Relaxed point defects in Ti3O3N2 (Cmcm)

Each is one defect in a periodic cell, named by the atoms that it adds and removes. Nearby atoms may have rearranged, and its site needn't be the most stable one. Unless it was free, the lattice is the bulk crystal's, which may come from another functional.

One O vacancy (N20O29Ti30, charge +2), loosely relaxed in r2SCAN:
79
Lattice="0 -9.7488 0 0 0 9.8323 -9.5342 -4.8744 0" pbc="T T T"
Ti -7.638 -11.21 0.531
Ti -3.821 -11.153 0.541
Ti -9.532 -6.506 0.492
Ti -5.715 -6.277 0.533
Ti -1.905 -6.329 0.534
N -5.74 -11.644 0.747
N -0.006 -7.033 0.739
N -7.614 -6.769 0.768
N -3.801 -6.77 0.75
N -1.923 -1.895 0.769
O -7.646 -9.357 1.163
O -3.806 -9.322 1.168
O -1.889 -4.482 1.164
O -5.732 -4.447 1.164
O -7.624 -12.15 2.483
Ti -7.622 -7.825 2.462
Ti -3.832 -7.814 2.462
O -5.719 -7.296 2.462
O -1.917 -7.267 2.49
Ti -5.721 -2.94 2.459
Ti -1.931 -2.949 2.464
O -3.823 -2.423 2.458
O -0.003 -2.441 2.457
Ti -0.007 -7.696 2.641
O -0.002 -9.28 3.642
O -7.614 -9.299 3.759
O -3.811 -9.299 3.754
O -5.712 -4.426 3.755
O -1.907 -4.424 3.762
N -7.644 -6.733 4.145
N -1.901 -1.859 4.142
N -5.705 -11.609 4.16
N -3.838 -6.733 4.163
N -0.002 -6.676 4.195
Ti -7.559 -11.116 4.4
Ti -3.805 -11.125 4.387
Ti -5.74 -6.252 4.385
Ti -1.982 -6.241 4.396
Ti -0.005 -1.396 4.374
Ti -7.607 -8.334 5.441
Ti -3.831 -8.346 5.443
Ti -5.699 -3.474 5.445
Ti -1.924 -3.456 5.442
Ti -0.001 -8.3 5.466
N -7.62 -12.728 5.663
N -5.732 -7.859 5.667
N -1.91 -7.853 5.662
N -9.533 -7.827 5.694
N -3.798 -2.98 5.668
O -7.571 -10.154 6.082
O -3.8 -10.168 6.08
O -5.747 -5.297 6.08
O -1.981 -5.277 6.082
O -0.001 -0.392 6.093
O -0.001 -7.289 7.326
Ti -9.522 -6.794 7.316
O -5.684 -12.178 7.354
Ti -7.531 -11.657 7.352
Ti -3.774 -11.663 7.376
O -7.636 -7.303 7.382
O -3.844 -7.309 7.351
Ti -5.737 -6.793 7.371
Ti -1.989 -6.776 7.35
O -1.89 -2.427 7.385
O -7.68 -10.207 8.678
O -3.821 -10.198 8.677
O -5.709 -5.324 8.673
O -1.862 -5.332 8.679
N -7.597 -12.759 9.009
Ti -0.007 -8.244 9.032
N -1.938 -7.884 9.008
O -9.531 -5.224 8.958
N -9.531 -7.882 9.078
N -5.722 -7.891 9.07
N -3.809 -3.016 9.071
Ti -7.575 -8.401 9.314
Ti -3.823 -8.374 9.305
Ti -5.713 -3.496 9.302
Ti -1.958 -3.523 9.316

One N vacancy (N19O30Ti30, charge +3), loosely relaxed in r2SCAN:
79
Lattice="0 -9.7488 0 0 0 9.8323 -9.5342 -4.8744 0" pbc="T T T"
Ti -3.739 -11.102 0.511
Ti -5.799 -6.226 0.506
Ti -7.395 -11.097 0.563
Ti -2.144 -6.222 0.561
Ti -0.002 -1.392 0.567
N -5.664 -11.543 0.758
N -7.643 -6.737 0.778
N -3.877 -6.67 0.755
N -1.896 -1.86 0.783
O -9.532 -14.063 1.059
O -3.81 -9.275 1.125
O -5.722 -4.4 1.127
O -7.765 -9.306 1.162
O -1.781 -4.431 1.162
O -7.777 -12.108 2.266
O -1.762 -7.236 2.265
Ti -7.636 -7.826 2.473
Ti -3.844 -7.823 2.473
O -5.712 -7.342 2.457
Ti -5.706 -2.945 2.479
Ti -1.91 -2.947 2.478
O -3.831 -2.461 2.456
O -0.002 -2.394 2.466
Ti -0.006 -7.986 2.599
O -3.767 -9.319 3.728
O -5.76 -4.446 3.728
O -0.008 -9.361 3.759
O -7.602 -9.324 3.756
O -1.916 -4.447 3.757
N -5.776 -11.641 4.114
N -3.764 -6.765 4.111
N -7.611 -6.763 4.167
N -0.004 -6.809 4.193
N -1.929 -1.889 4.167
Ti -3.839 -11.163 4.376
Ti -7.664 -11.13 4.424
Ti -9.532 -6.356 4.408
Ti -5.7 -6.294 4.378
Ti -1.882 -6.252 4.425
Ti -7.584 -8.354 5.443
Ti -3.771 -8.377 5.433
Ti -5.76 -3.501 5.431
Ti -1.948 -3.474 5.444
Ti 0.001 -8.368 5.522
N -9.531 -7.909 5.65
N -7.63 -12.751 5.707
N -5.682 -7.874 5.668
N -1.901 -7.876 5.709
N -3.849 -3 5.667
O -7.671 -10.188 6.084
O -3.86 -10.197 6.058
O -9.532 -5.355 6.068
O -5.685 -5.326 6.058
O -1.881 -5.312 6.087
Ti -9.526 -6.876 7.323
O -9.532 -12.246 7.36
O -5.745 -12.215 7.416
Ti -3.811 -11.69 7.357
Ti -7.608 -11.647 7.407
O -7.613 -7.355 7.362
O -3.784 -7.342 7.42
Ti -5.708 -6.813 7.354
Ti -1.905 -6.774 7.405
O -1.916 -2.478 7.36
O -3.713 -10.155 8.641
O -5.823 -5.28 8.64
O -0.003 -0.479 8.605
O -7.528 -10.141 8.662
O -2.004 -5.269 8.66
Ti 0.001 -8.503 9.103
N -5.709 -7.852 9.089
N -9.533 -7.84 9.089
N -3.821 -2.976 9.089
N -7.724 -12.635 9.187
N -1.806 -7.761 9.193
Ti -3.833 -8.355 9.258
Ti -7.641 -8.343 9.296
Ti -5.7 -3.48 9.266
Ti -1.887 -3.473 9.299

One N vacancy (N19O30Ti30, charge +1), loosely relaxed in r2SCAN:
79
Lattice="0 -9.7488 0 0 0 9.8323 -9.5342 -4.8744 0" pbc="T T T"
Ti -3.782 -11.14 0.516
Ti -5.763 -6.261 0.514
Ti -0.003 -1.38 0.539
Ti -7.546 -11.143 0.566
Ti -2.003 -6.265 0.552
N -5.72 -11.584 0.747
N -3.827 -6.714 0.745
N -7.638 -6.748 0.764
N -1.903 -1.876 0.763
O -3.795 -9.3 1.147
O -0.003 -9.282 1.126
O -5.733 -4.423 1.15
O -7.747 -9.316 1.166
O -1.771 -4.443 1.164
O -7.692 -12.125 2.361
Ti -3.816 -7.812 2.449
O -5.716 -7.317 2.45
O -1.85 -7.254 2.357
O -3.825 -2.444 2.447
Ti -0.01 -7.868 2.486
Ti -7.637 -7.814 2.462
Ti -5.728 -2.934 2.455
Ti -1.907 -2.939 2.465
O -0.003 -2.4 2.466
O -9.521 -14.198 3.737
O -3.783 -9.312 3.739
O -5.743 -4.438 3.741
O -7.605 -9.311 3.755
O -1.915 -4.435 3.756
N -5.751 -11.627 4.133
N -3.789 -6.754 4.133
N -7.619 -6.753 4.158
N -0.004 -6.766 4.159
N -1.92 -1.877 4.157
Ti -3.833 -11.152 4.384
Ti -7.648 -11.132 4.411
Ti -5.707 -6.28 4.384
Ti -1.896 -6.258 4.414
Ti 0.001 -1.423 4.385
Ti -3.791 -8.362 5.431
Ti -7.606 -8.346 5.441
Ti -5.739 -3.486 5.431
Ti -1.923 -3.467 5.439
Ti -9.531 -13.234 5.452
N -7.629 -12.744 5.686
N -9.529 -7.882 5.658
N -5.697 -7.872 5.67
N -1.9 -7.871 5.686
N -3.83 -2.999 5.669
O -7.65 -10.184 6.084
O -3.842 -10.191 6.067
O -5.703 -5.316 6.068
O -1.897 -5.308 6.083
O -0.003 -0.448 6.067
Ti -9.527 -6.836 7.343
O -9.533 -12.231 7.372
O -5.735 -12.2 7.395
Ti -7.619 -11.672 7.398
Ti -3.812 -11.692 7.372
O -7.619 -7.338 7.362
O -3.797 -7.333 7.396
Ti -5.705 -6.815 7.371
Ti -1.896 -6.798 7.397
O -1.91 -2.458 7.363
O -0.004 -0.451 8.647
O -7.619 -10.174 8.671
O -3.767 -10.179 8.657
O -5.768 -5.302 8.659
O -1.939 -5.296 8.665
N -7.668 -12.706 9.13
N -9.531 -7.867 9.06
N -5.72 -7.869 9.081
N -1.864 -7.822 9.135
N -3.813 -2.995 9.083
Ti -9.532 -13.283 9.21
Ti -7.648 -8.36 9.299
Ti -3.816 -8.35 9.29
Ti -5.72 -3.473 9.295
Ti -1.881 -3.483 9.304

One N vacancy (N19O30Ti30, charge +2, atomic moments summing to 0.7 μB), loosely relaxed in r2SCAN:
79
Lattice="0 -9.7488 0 0 0 9.8323 -9.5342 -4.8744 0" pbc="T T T"
Ti -3.765 -11.125 0.515
Ti -5.775 -6.249 0.513
Ti -7.485 -11.126 0.565
Ti -2.061 -6.252 0.556
Ti -0.002 -1.386 0.554
N -5.702 -11.565 0.751
N -7.639 -6.741 0.77
N -3.843 -6.694 0.75
N -1.901 -1.867 0.772
O -3.808 -9.289 1.139
O 0.001 -9.239 1.087
O -5.725 -4.413 1.141
O -7.752 -9.31 1.164
O -1.773 -4.44 1.163
O -7.721 -12.125 2.325
O -1.826 -7.254 2.327
O -3.829 -2.45 2.449
Ti -0.012 -7.914 2.543
Ti -7.636 -7.818 2.468
Ti -3.829 -7.817 2.462
O -5.715 -7.324 2.453
Ti -5.72 -2.94 2.467
Ti -1.91 -2.944 2.471
O -0.004 -2.394 2.465
O -9.531 -14.206 3.739
O -3.777 -9.315 3.735
O -5.751 -4.44 3.737
O -7.605 -9.316 3.755
O -1.917 -4.44 3.756
N -5.761 -11.632 4.126
N -3.78 -6.759 4.126
N -7.617 -6.755 4.162
N -0.004 -6.783 4.173
N -1.925 -1.882 4.16
Ti -3.836 -11.156 4.381
Ti -7.651 -11.13 4.417
Ti -5.705 -6.286 4.382
Ti -1.895 -6.255 4.419
Ti -0.001 -1.448 4.394
Ti -3.782 -8.369 5.434
Ti -7.595 -8.348 5.442
Ti -5.748 -3.493 5.433
Ti -1.936 -3.47 5.442
Ti -9.532 -13.235 5.485
N -7.63 -12.746 5.695
N -9.531 -7.89 5.652
N -5.69 -7.873 5.668
N -1.9 -7.873 5.695
N -3.838 -2.999 5.669
O -7.655 -10.184 6.083
O -3.85 -10.194 6.063
O -5.696 -5.32 6.064
O -1.893 -5.309 6.084
O -0.002 -0.461 6.065
Ti -9.526 -6.853 7.331
O -9.531 -12.239 7.366
O -5.738 -12.206 7.404
Ti -7.61 -11.66 7.401
Ti -3.81 -11.691 7.366
O -7.617 -7.346 7.36
O -3.792 -7.339 7.407
Ti -5.706 -6.814 7.364
Ti -1.901 -6.788 7.399
O -1.912 -2.469 7.362
O -0.002 -0.458 8.623
O -7.583 -10.161 8.668
O -3.742 -10.168 8.651
O -5.789 -5.294 8.652
O -1.969 -5.287 8.663
N -5.716 -7.861 9.085
N -9.532 -7.849 9.073
N -3.815 -2.985 9.087
Ti -9.528 -13.331 9.154
N -7.683 -12.68 9.151
N -1.842 -7.801 9.157
Ti -7.646 -8.352 9.298
Ti -3.823 -8.355 9.276
Ti -5.709 -3.48 9.282
Ti -1.882 -3.48 9.303

One Ti vacancy (N20O30Ti29, charge -4), loosely relaxed in r2SCAN:
79
Lattice="0 -9.7488 0 0 0 9.8323 -9.5342 -4.8744 0" pbc="T T T"
Ti -3.805 -11.156 0.508
Ti -5.727 -6.278 0.514
Ti -9.533 -6.237 0.529
Ti -7.698 -11.185 0.597
N -0.003 -6.655 0.607
Ti -1.835 -6.308 0.597
N -5.682 -11.632 0.724
N -3.856 -6.759 0.719
N -7.631 -6.768 0.751
N -1.903 -1.888 0.752
O -9.53 -14.257 1.117
O -7.608 -9.311 1.171
O -3.788 -9.308 1.166
O -5.748 -4.434 1.165
O -1.927 -4.434 1.17
Ti -5.76 -12.645 2.459
O -7.512 -11.976 2.46
Ti -7.634 -7.807 2.46
Ti -3.784 -7.776 2.459
O -5.729 -7.275 2.458
O -2.032 -7.097 2.459
Ti -1.915 -2.93 2.458
O 0 -2.459 2.457
O -3.804 -2.405 2.458
O -7.606 -9.311 3.748
O -1.921 -4.434 3.748
O -9.533 -14.257 3.803
O -3.789 -9.308 3.753
O -5.746 -4.434 3.754
N -5.683 -11.631 4.194
N -7.632 -6.766 4.165
N -3.858 -6.759 4.199
N -1.904 -1.888 4.165
Ti -7.7 -11.186 4.324
N -0.003 -6.653 4.309
Ti -1.835 -6.308 4.316
Ti -3.805 -11.156 4.41
Ti -5.727 -6.278 4.405
Ti 0 -1.364 4.39
Ti -0.002 -8.354 5.317
Ti -7.636 -8.382 5.442
Ti -3.804 -8.326 5.422
Ti -5.732 -3.452 5.424
Ti -1.893 -3.506 5.445
N -7.621 -12.769 5.667
N -9.531 -7.93 5.696
N -5.73 -7.887 5.696
N -1.91 -7.895 5.669
N -3.8 -3.011 5.691
O -7.591 -10.195 6.082
O -3.823 -10.191 6.084
O -5.716 -5.314 6.082
O -1.95 -5.317 6.08
O -0.003 -0.462 6.111
O -5.722 -12.201 7.375
O -9.533 -12.134 7.375
Ti -7.65 -11.687 7.376
O -7.627 -7.316 7.376
O -3.81 -7.319 7.375
Ti -9.527 -6.823 7.376
Ti -5.708 -6.823 7.376
Ti -1.873 -6.81 7.373
O -1.908 -2.448 7.375
Ti -3.813 -1.953 7.375
O -0.004 -0.463 8.638
O -7.589 -10.196 8.67
O -3.822 -10.192 8.666
O -5.715 -5.315 8.667
O -1.945 -5.317 8.671
N -7.622 -12.77 9.084
N -9.531 -7.93 9.054
N -5.729 -7.887 9.055
N -1.909 -7.894 9.081
N -3.801 -3.011 9.06
Ti -7.636 -8.382 9.307
Ti -3.802 -8.327 9.328
Ti -5.734 -3.452 9.326
Ti -1.893 -3.506 9.305
Ti -0.002 -8.356 9.433

One interstitial O atom (N20O31Ti30, charge -2), loosely relaxed in r2SCAN:
81
Lattice="0 -9.7488 0 0 0 9.8323 -9.5342 -4.8744 0" pbc="T T T"
Ti -7.652 -11.143 0.513
Ti -3.79 -11.143 0.516
Ti -9.498 -6.322 0.549
Ti -1.942 -6.322 0.549
Ti -5.72 -6.207 0.493
N -5.722 -11.558 0.724
N -7.592 -6.809 0.736
N -3.851 -6.81 0.736
N -0.023 -6.784 0.731
N -1.886 -1.912 0.729
O -7.866 -9.336 1.089
O -3.571 -9.337 1.09
O -1.919 -4.466 1.148
O -5.723 -4.351 1.116
O -9.522 -14.213 1.15
Ti -5.73 -12.612 2.441
O -7.634 -12.133 2.442
O -5.72 -8.932 2.436
Ti -7.3 -7.952 2.439
Ti -4.142 -7.952 2.437
Ti -0.065 -7.828 2.438
O -1.899 -7.285 2.439
O -5.723 -6.628 2.438
Ti -1.852 -2.954 2.438
O -3.814 -2.379 2.44
O -0.017 -2.408 2.439
O -9.525 -14.212 3.732
O -1.913 -4.464 3.734
O -7.861 -9.337 3.792
O -3.575 -9.337 3.79
O -5.717 -4.35 3.76
N -7.593 -6.808 4.14
N -3.851 -6.81 4.14
N -0.025 -6.785 4.149
N -1.888 -1.912 4.149
N -5.724 -11.56 4.154
Ti -9.499 -6.321 4.327
Ti -1.946 -6.321 4.33
Ti -7.656 -11.144 4.371
Ti -3.79 -11.143 4.365
Ti -5.721 -6.209 4.383
Ti -7.639 -8.354 5.43
Ti -3.802 -8.355 5.432
Ti -0.005 -8.369 5.417
Ti -1.901 -3.494 5.417
Ti -5.718 -3.435 5.433
N -7.633 -12.75 5.656
N -5.719 -7.874 5.684
N -1.901 -7.884 5.672
N -3.804 -3 5.656
N -0.002 -3.007 5.671
O -9.523 -5.327 6.046
O -1.928 -5.328 6.047
O -7.618 -10.195 6.079
O -3.841 -10.196 6.075
O -5.726 -5.265 6.076
O -9.533 -12.199 7.358
O -5.719 -12.176 7.355
Ti -7.628 -11.688 7.354
Ti -3.799 -11.686 7.355
O -7.635 -7.299 7.357
O -3.801 -7.304 7.357
Ti -9.526 -6.802 7.355
Ti -5.71 -6.81 7.356
Ti -1.895 -6.807 7.356
O -1.906 -2.447 7.358
O -7.613 -10.197 8.636
O -3.836 -10.196 8.636
O -5.721 -5.265 8.629
O -9.52 -5.326 8.665
O -1.922 -5.33 8.664
N -5.718 -7.873 9.024
N -1.9 -7.883 9.041
N -0.001 -3.007 9.04
N -7.633 -12.749 9.056
N -3.803 -3 9.055
Ti -7.64 -8.356 9.277
Ti -3.799 -8.356 9.278
Ti -0.001 -8.367 9.299
Ti -1.902 -3.495 9.297
Ti -5.718 -3.434 9.281

One interstitial N atom (N21O30Ti30, charge +1), loosely relaxed in r2SCAN:
81
Lattice="0 -9.7488 0 0 0 9.8323 -9.5342 -4.8744 0" pbc="T T T"
Ti -7.651 -11.167 0.548
Ti -1.893 -6.263 0.523
Ti -5.507 -6.228 0.475
Ti -3.832 -11.16 0.56
Ti -0.104 -1.375 0.609
N -5.746 -11.619 0.78
N -3.765 -6.786 0.782
N -0.013 -6.73 0.773
N -7.549 -6.398 0.769
N -1.961 -1.913 0.803
O -7.601 -9.214 1.103
O -0.413 -9.231 1.119
O -3.829 -9.331 1.16
O -1.95 -4.466 1.17
O -5.601 -4.419 1.151
N -7.987 -5.642 1.618
O -9.525 -7.49 2.425
O -5.766 -7.353 2.423
O -7.656 -12.197 2.459
Ti -3.853 -7.86 2.489
Ti -0.067 -7.838 2.451
O -1.936 -7.283 2.493
Ti -5.747 -2.967 2.461
Ti -1.936 -2.996 2.479
O -3.846 -2.449 2.486
Ti -7.646 -7.998 2.651
O -0.015 -9.361 3.748
O -7.626 -9.393 3.787
O -3.83 -9.355 3.754
O -5.74 -4.482 3.757
O -1.936 -4.481 3.774
N -5.739 -11.67 4.178
N -7.654 -6.832 4.206
N -3.858 -6.793 4.167
N -0.03 -6.795 4.177
N -1.908 -1.918 4.159
Ti -7.65 -11.266 4.422
Ti -3.832 -11.196 4.394
Ti -5.74 -6.303 4.39
Ti -1.932 -6.314 4.384
Ti -0.031 -1.434 4.426
Ti -0.046 -8.398 5.436
Ti -5.714 -3.52 5.447
Ti -7.647 -8.394 5.548
Ti -3.838 -8.397 5.453
Ti -1.914 -3.519 5.46
N -7.645 -12.809 5.682
N -5.738 -7.918 5.702
N -1.933 -7.911 5.677
N -3.818 -3.035 5.686
N -0.015 -3.04 5.718
O -7.655 -10.251 6.086
O -3.839 -10.222 6.079
O -5.745 -5.349 6.075
O -1.937 -5.343 6.083
O -0.053 -0.473 6.089
O -5.738 -12.228 7.374
Ti -7.642 -11.746 7.368
O -7.641 -7.362 7.38
O -3.831 -7.362 7.373
O -0.022 -7.358 7.369
Ti -5.705 -6.825 7.377
Ti -1.914 -6.824 7.359
O -1.924 -2.461 7.397
Ti -3.824 -1.958 7.38
Ti -0.03 -1.951 7.425
O -7.666 -10.193 8.643
O -5.644 -5.288 8.648
O -3.843 -10.198 8.672
O -9.483 -5.318 8.703
O -1.916 -5.315 8.668
N -1.941 -7.871 9.05
N -7.648 -12.732 9.113
N -5.745 -7.84 9.108
N -3.823 -2.994 9.08
N -0.001 -3.018 9.1
Ti -7.661 -8.445 9.21
Ti -3.821 -8.4 9.291
Ti -0.075 -8.355 9.294
Ti -1.916 -3.491 9.312
Ti -5.714 -3.445 9.309

One interstitial N atom (N21O30Ti30, charge +3), loosely relaxed in r2SCAN:
81
Lattice="0 -9.7488 0 0 0 9.8323 -9.5342 -4.8744 0" pbc="T T T"
Ti -7.937 -11.119 0.541
Ti -3.511 -11.122 0.534
Ti -9.459 -6.231 0.501
Ti -1.989 -6.229 0.496
Ti -5.724 -6.29 0.55
N -0.104 -6.741 0.72
N -1.81 -1.867 0.732
N -7.62 -6.735 0.763
N -3.83 -6.734 0.755
N -5.719 -10.852 1.01
O -5.718 -4.306 1.04
O -7.926 -9.26 1.141
O -3.52 -9.26 1.14
O -0.021 -9.297 1.115
O -1.881 -4.423 1.114
N -5.703 -9.845 1.519
O -7.57 -12.168 2.287
O -3.879 -2.431 2.289
O -5.72 -7.247 2.449
Ti -7.662 -7.802 2.471
Ti -3.784 -7.8 2.464
Ti -0.019 -7.845 2.47
O -1.894 -7.279 2.461
Ti -1.9 -2.975 2.477
O -0.018 -2.408 2.466
Ti -5.727 -3.125 2.59
O -9.504 -14.196 3.719
O -7.566 -9.328 3.729
O -3.856 -9.328 3.729
O -5.727 -4.497 3.737
O -1.923 -4.45 3.723
N -9.49 -11.644 4.119
N -1.959 -1.898 4.119
N -5.726 -11.691 4.153
N -7.649 -6.765 4.162
N -3.796 -6.765 4.161
Ti -7.621 -11.14 4.415
Ti -3.835 -11.144 4.413
Ti -5.717 -6.366 4.401
Ti -1.884 -6.293 4.365
Ti -0.026 -1.416 4.358
Ti -9.498 -13.248 5.432
Ti -7.652 -8.361 5.429
Ti -3.78 -8.367 5.426
Ti -1.932 -3.498 5.431
Ti -5.717 -3.503 5.505
N -5.713 -7.918 5.648
N -1.875 -7.883 5.649
N -0.022 -3.008 5.646
N -7.613 -12.759 5.693
N -3.82 -3.01 5.693
O -1.876 -5.324 6.047
O -0.038 -0.447 6.045
O -7.646 -10.193 6.073
O -3.812 -10.195 6.072
O -5.715 -5.36 6.053
O -7.63 -7.356 7.341
O -3.802 -7.36 7.349
Ti -5.71 -6.886 7.331
Ti -9.528 -6.815 7.326
Ti -1.893 -6.817 7.323
O -5.717 -12.253 7.359
O -9.507 -12.219 7.383
Ti -7.624 -11.665 7.395
Ti -3.794 -11.667 7.392
O -1.926 -2.466 7.378
O -5.728 -5.354 8.594
O -9.446 -5.294 8.623
O -1.997 -5.295 8.622
O -7.634 -10.162 8.671
O -3.803 -10.163 8.672
N -1.893 -7.854 9.035
N -0.01 -2.977 9.032
N -5.72 -7.865 9.105
Ti -5.72 -3.629 9.099
N -7.566 -12.675 9.156
Ti -0.021 -8.379 9.231
Ti -1.885 -3.509 9.236
N -3.865 -2.927 9.151
Ti -7.67 -8.337 9.269
Ti -3.77 -8.335 9.261

One interstitial N atom (N21O30Ti30, charge -1), loosely relaxed in r2SCAN:
81
Lattice="0 -9.7488 0 0 0 9.8323 -9.5342 -4.8744 0" pbc="T T T"
Ti -7.632 -11.14 0.507
Ti -3.803 -11.135 0.515
Ti -9.504 -6.275 0.476
Ti -5.747 -6.269 0.47
Ti -1.916 -6.262 0.515
N -5.721 -11.612 0.747
N -7.625 -6.748 0.655
N -3.828 -6.738 0.738
N -0.004 -6.74 0.747
N -1.896 -1.866 0.735
O -7.625 -9.294 1.12
O -3.786 -9.302 1.143
O -1.921 -4.427 1.144
O -9.521 -14.187 1.153
O -5.722 -4.433 1.153
Ti -7.631 -7.821 2.45
Ti -3.824 -7.806 2.437
O -1.916 -7.249 2.426
Ti -1.908 -2.931 2.438
O -0.01 -2.494 2.447
O -3.804 -2.367 2.431
O -7.627 -12.225 2.461
Ti -0.029 -7.808 2.452
O -5.712 -7.386 2.451
Ti -5.702 -2.928 2.455
N -7.62 -5.873 3.356
O -7.634 -9.365 3.723
O -3.801 -9.298 3.738
O -1.913 -4.422 3.737
O -0.324 -9.238 3.755
O -5.399 -4.36 3.756
N -5.712 -11.602 4.15
N -3.815 -6.731 4.127
N -0.011 -6.732 4.145
N -1.904 -1.86 4.135
N -7.625 -6.831 4.274
Ti -5.712 -6.211 4.315
Ti -0.001 -1.339 4.313
Ti -7.628 -11.183 4.38
Ti -3.795 -11.12 4.381
Ti -1.922 -6.25 4.382
Ti -7.628 -8.401 5.39
Ti -3.833 -8.331 5.425
Ti -0.045 -8.326 5.425
Ti -1.886 -3.459 5.424
Ti -5.674 -3.448 5.426
N -7.624 -12.765 5.642
N -5.7 -7.905 5.68
N -1.917 -7.835 5.679
N -3.796 -2.96 5.685
N -0.016 -3.027 5.684
O -9.448 -5.309 6.02
O -5.8 -5.308 6.019
O -7.625 -10.21 6.073
O -3.785 -10.16 6.067
O -1.933 -5.29 6.067
Ti -7.618 -11.705 7.347
Ti -9.51 -6.816 7.324
Ti -5.716 -6.815 7.323
O -9.532 -12.196 7.362
O -5.715 -12.192 7.361
Ti -3.792 -11.663 7.37
O -7.621 -7.328 7.365
O -3.806 -7.284 7.366
Ti -1.899 -6.792 7.37
O -1.904 -2.404 7.373
O -7.633 -10.203 8.646
O -5.713 -5.297 8.64
O -0.007 -0.424 8.642
O -3.819 -10.168 8.658
O -1.905 -5.295 8.656
N -5.71 -7.874 9.033
N -0.001 -3.002 9.035
N -7.623 -12.75 9.067
N -1.902 -7.859 9.064
N -3.809 -2.984 9.063
Ti -9.53 -13.22 9.307
Ti -7.626 -8.347 9.256
Ti -3.813 -8.33 9.294
Ti -5.716 -3.465 9.307
Ti -1.901 -3.454 9.294

One interstitial N atom (N21O30Ti30, charge -3), loosely relaxed in r2SCAN:
81
Lattice="0 -9.7488 0 0 0 9.8323 -9.5342 -4.8744 0" pbc="T T T"
Ti -7.66 -11.149 0.52
Ti -3.8 -11.145 0.525
Ti -5.729 -6.223 0.528
Ti -9.496 -6.33 0.572
Ti -1.962 -6.328 0.566
N -5.732 -11.564 0.734
N -7.604 -6.814 0.729
N -3.856 -6.814 0.723
N -0.028 -6.793 0.74
N -1.9 -1.92 0.736
O -7.922 -9.349 1.082
O -3.528 -9.347 1.082
O -5.734 -4.35 1.135
O -0.001 -9.343 1.167
O -1.925 -4.467 1.166
Ti -5.742 -12.608 2.459
O -7.638 -12.135 2.457
N -5.722 -8.987 2.452
Ti -7.253 -8.023 2.456
Ti -4.194 -8.014 2.456
Ti -0.069 -7.826 2.456
O -1.881 -7.255 2.456
O -5.727 -6.579 2.458
Ti -1.87 -2.948 2.457
O -3.825 -2.376 2.456
O -0.056 -2.373 2.457
O -0.001 -9.343 3.747
O -1.922 -4.466 3.749
O -7.912 -9.35 3.832
O -3.536 -9.348 3.832
O -5.726 -4.349 3.777
N -5.732 -11.565 4.179
N -7.602 -6.814 4.183
N -3.857 -6.813 4.19
N -0.029 -6.793 4.172
N -1.9 -1.919 4.177
Ti -9.494 -6.33 4.342
Ti -1.964 -6.329 4.349
Ti -7.662 -11.152 4.395
Ti -3.799 -11.147 4.391
Ti -5.729 -6.218 4.387
Ti -7.648 -8.352 5.446
Ti -3.807 -8.352 5.45
Ti -0.01 -8.373 5.429
Ti -1.91 -3.496 5.43
Ti -5.727 -3.45 5.452
N -7.64 -12.762 5.676
N -5.726 -7.895 5.72
N -1.9 -7.889 5.696
N -3.813 -3.014 5.676
N -0.015 -3.011 5.695
O -7.621 -10.208 6.102
O -3.855 -10.208 6.101
O -5.734 -5.274 6.091
O -1.928 -5.331 6.066
O 0 -0.455 6.064
O -5.729 -12.192 7.372
Ti -7.633 -11.694 7.372
Ti -3.813 -11.695 7.374
O -7.648 -7.288 7.374
O -3.802 -7.296 7.373
O 0 -7.327 7.373
Ti -5.717 -6.821 7.375
Ti -1.898 -6.809 7.373
O -1.921 -2.447 7.374
Ti -0.003 -1.932 7.373
O -7.613 -10.208 8.644
O -3.855 -10.208 8.644
O -9.533 -5.33 8.682
O -5.728 -5.275 8.653
O -1.926 -5.331 8.681
N -5.726 -7.894 9.026
N -7.641 -12.761 9.071
N -1.901 -7.888 9.05
N -3.815 -3.013 9.071
N -0.015 -3.012 9.051
Ti -7.65 -8.353 9.299
Ti -3.805 -8.353 9.296
Ti -0.009 -8.372 9.317
Ti -5.728 -3.45 9.298
Ti -1.91 -3.495 9.315
